Relaxed crystal structures

La4Ir2Se (R-3m), relaxed in optB86b-vdW:
{"group": "R-3m", "cell": {"a": 4.201, "c": 40.687}, "sites": [["La", "6c", 0, 0, 0.1256], ["La", "6c", 0, 0, 0.2843], ["Ir", "6c", 0, 0, 0.4232], ["Se", "3a", 0, 0, 0]]}

LaIr (P63/mmc), relaxed in optB86b-vdW:
{"group": "P6_3/mmc", "cell": {"a": 4.457, "c": 5.768}, "sites": [["La", "2c", "1/3", "2/3", 0.25], ["Ir", "2a", 0, 0, 0]]}

La5IrSe4 (I4/mmm), relaxed in optB86b-vdW:
{"group": "I4/mmm", "cell": {"a": 4.29, "c": 30.094}, "sites": [["La", "2a", 0, 0, 0], ["La", "4e", 0, 0, 0.2027], ["La", "4e", 0, 0, 0.4075], ["Ir", "2b", 0, 0, 0.5], ["Se", "4e", 0, 0, 0.1017], ["Se", "4e", 0, 0, 0.3042]]}

La5Se7 (C2/m), relaxed in optB86b-vdW:
{"group": "C2/m", "cell": {"a": 14.126, "b": 4.185, "c": 12.52, "beta": 105.35}, "sites": [["La", "2a", 0, 0, 0], ["La", "4i", 0.1136, 0, 0.4222], ["La", "4i", 0.302, 0, 0.1907], ["Se", "2d", 0, 0.5, 0.5], ["Se", "4i", 0.0423, 0, 0.7841], ["Se", "4i", 0.2614, 0, 0.6509], ["Se", "4i", 0.3401, 0, 0.9502]]}

Ir3Se8 (R-3), relaxed in optB86b-vdW:
{"group": "R-3", "cell": {"a": 8.53, "c": 10.325}, "sites": [["Ir", "9d", 0.5, 0, 0.5], ["Se", "6c", 0, 0, 0.1259], ["Se", "18f", 0.0081, 0.2527, 0.3767]]}

LaIr5 (P6/mmm), relaxed in optB86b-vdW:
{"group": "P6/mmm", "cell": {"a": 5.35, "c": 4.314}, "sites": [["La", "1a", 0, 0, 0], ["Ir", "2c", "1/3", "2/3", 0], ["Ir", "3g", 0.5, 0, 0.5]]}

La4IrSe3 (Cmmm), relaxed in optB86b-vdW:
{"group": "Cmmm", "cell": {"a": 8.696, "b": 12.149, "c": 4.217}, "sites": [["La", "4g", 0.2681, 0, 0], ["La", "4j", 0, 0.2574, 0.5], ["Ir", "2c", 0.5, 0, 0.5], ["Se", "2d", 0, 0, 0.5], ["Se", "4e", 0.25, 0.25, 0]]}

La7Ir5 (C2/m), relaxed in optB86b-vdW:
{"group": "C2/m", "cell": {"a": 13.645, "b": 4.081, "c": 12.277, "beta": 105.54}, "sites": [["La", "2a", 0, 0, 0], ["La", "4i", 0.1555, 0, 0.5492], ["La", "4i", 0.2387, 0, 0.8579], ["La", "4i", 0.4587, 0, 0.7153], ["Ir", "2d", 0, 0.5, 0.5], ["Ir", "4i", 0.1964, 0, 0.3114], ["Ir", "4i", 0.3847, 0, 0.076]]}

LaIr3 (R-3m), relaxed in optB86b-vdW:
{"group": "R-3m", "cell": {"a": 5.379, "c": 26.531}, "sites": [["La", "3a", 0, 0, 0], ["La", "6c", 0, 0, 0.1398], ["Ir", "3b", 0, 0, 0.5], ["Ir", "6c", 0, 0, 0.3318], ["Ir", "18h", 0.1647, 0.8353, 0.4137]]}

La4Ir (I41/amd), relaxed in optB86b-vdW:
{"group": "I4_1/amd", "origin": 2, "cell": {"a": 8.869, "c": 8.502}, "sites": [["La", "16h", 0, 0.051, 0.2107], ["Ir", "4a", 0, 0.75, 0.125]]}
